Relaxed surfaces of Pt5SnP (P4/mmm)

Miller indices refer to the conventional cell with roughly a = 4.0 Å, c = 6.9 Å. A slab's termination, or an adsorbate's site, needn't be the most stable one. Unless it was free, the lattice is the bulk crystal's, which may come from another functional.

A (001) slab (2 P, 10 Pt and 2 Sn atoms), relaxed in RPBE:
14
Lattice="5.6705 0 0 0 5.6705 0 0 0 21.499" pbc="T T F"
P 0 0 7.561
Pt 1.457 1.457 8.669
Pt 4.214 1.457 8.669
Pt 1.457 4.214 8.669
Pt 4.214 4.214 8.669
Sn 2.835 0 10.749
Sn 0 2.835 10.749
Pt 2.835 2.835 10.73
Pt 0 0 10.769
Pt 1.379 1.379 12.83
Pt 4.292 1.379 12.83
Pt 1.379 4.292 12.83
Pt 4.292 4.292 12.83
P 2.835 2.835 13.938

A (001) slab with H added as an adsorbate (1 H, 2 P, 10 Pt and 2 Sn atoms), relaxed in RPBE with the first 9 atoms held:
15
Lattice="5.6705 0 0 0 5.6705 0 0 0 21.499" pbc="T T F"
P 0 0 6.311
Pt 1.457 1.457 7.419
Pt 4.214 1.457 7.419
Pt 1.457 4.214 7.419
Pt 4.214 4.214 7.419
Pt 0 0 9.519
Sn 2.835 0 9.499
Sn 0 2.835 9.499
Pt 2.835 2.835 9.48
Pt 1.374 1.374 11.611
Pt 4.297 1.374 11.612
Pt 1.374 4.297 11.612
Pt 4.297 4.297 11.612
P 2.836 2.836 12.684
H 2.835 2.835 14.111

A (001) slab with H added as an adsorbate (1 H, 2 P, 10 Pt and 2 Sn atoms), relaxed in RPBE with the first 9 atoms held:
15
Lattice="5.6705 0 0 0 5.6705 0 0 0 21.499" pbc="T T F"
P 0 0 6.311
Pt 1.457 1.457 7.419
Pt 4.214 1.457 7.419
Pt 1.457 4.214 7.419
Pt 4.214 4.214 7.419
Pt 0 0 9.519
Sn 2.835 0 9.499
Sn 0 2.835 9.499
Pt 2.835 2.835 9.48
Pt 1.376 1.393 11.582
Pt 4.266 1.415 11.646
Pt 1.376 4.278 11.582
Pt 4.266 4.255 11.646
H 4.578 0 12.624
P 2.765 2.835 12.792

A (001) slab with CO added as an adsorbate (1 C, 1 O, 2 P, 10 Pt and 2 Sn atoms), relaxed in RPBE with the first 9 atoms held:
16
Lattice="5.6705 0 0 0 5.6705 0 0 0 21.499" pbc="T T F"
P 0 0 6.311
Pt 1.457 1.457 7.419
Pt 4.214 1.457 7.419
Pt 1.457 4.214 7.419
Pt 4.214 4.214 7.419
Pt 0 0 9.519
Sn 2.835 0 9.499
Sn 0 2.835 9.499
Pt 2.835 2.835 9.48
Pt 1.403 4.276 11.566
Pt 4.267 4.276 11.566
Pt 1.417 1.409 11.768
Pt 4.254 1.409 11.768
P 2.835 2.989 12.916
C 0 1.091 13.194
O 0 0.896 14.355

A (001) slab with CO added as an adsorbate (1 C, 1 O, 2 P, 10 Pt and 2 Sn atoms), relaxed in RPBE with the first 9 atoms held:
16
Lattice="5.6705 0 0 0 5.6705 0 0 0 21.499" pbc="T T F"
P 0 0 6.311
Pt 1.457 1.457 7.419
Pt 4.214 1.457 7.419
Pt 1.457 4.214 7.419
Pt 4.214 4.214 7.419
Pt 0 0 9.519
Sn 2.835 0 9.499
Sn 0 2.835 9.499
Pt 2.835 2.835 9.48
Pt 1.361 1.353 11.557
Pt 4.242 1.432 11.56
Pt 1.425 4.232 11.557
Pt 4.292 4.292 11.911
P 2.711 2.712 12.856
C 4.884 4.968 13.558
O 5.172 5.278 14.634
